Relaxed structures: Fm-3m Pt(111) on Fm-3m Ag(111)

1 cell of Pt(111) on 1 of Ag(111), with [01-1] along [10-1]; the film is strained by +3.7% and +3.7% in the plane and −4.3% along its normal. The learned potential PET-MAD placed the film on the substrate, for up to three pairs of terminations. DFT then relaxed up to 6 Å on each side of the interface, with the rest of the substrate held and the rest of the film rigid, and the same atoms of each slab alone.

The interface (Ag5Pt6), relaxed in r2SCAN+rVV10:
11
Lattice="2.8869 0 0 -1.4434 2.5001 0 0 0 35.84" pbc="T T F"
Ag 0.001 1.666 6.653
Ag 1.445 2.496 9.012
Ag 1.443 0.833 11.362
Ag 0.005 1.652 13.703
Ag 1.45 2.462 16.043
Pt 1.439 0.796 18.326
Pt 0.002 1.622 20.525
Pt 1.451 2.45 22.68
Pt 1.431 0.794 24.821
Pt -0.013 1.629 26.97
Pt 1.429 2.467 29.154

The strained slab of Fm-3m Pt(111) alone (Pt6), relaxed in r2SCAN+rVV10:
6
Lattice="2.8869 0 0 -1.4434 2.5001 0 0 0 24" pbc="T T F"
Pt 1.441 0.788 6.617
Pt 0.009 1.612 8.806
Pt 1.452 2.444 10.937
Pt 1.441 0.783 13.078
Pt -0.003 1.619 15.227
Pt 1.439 2.456 17.41
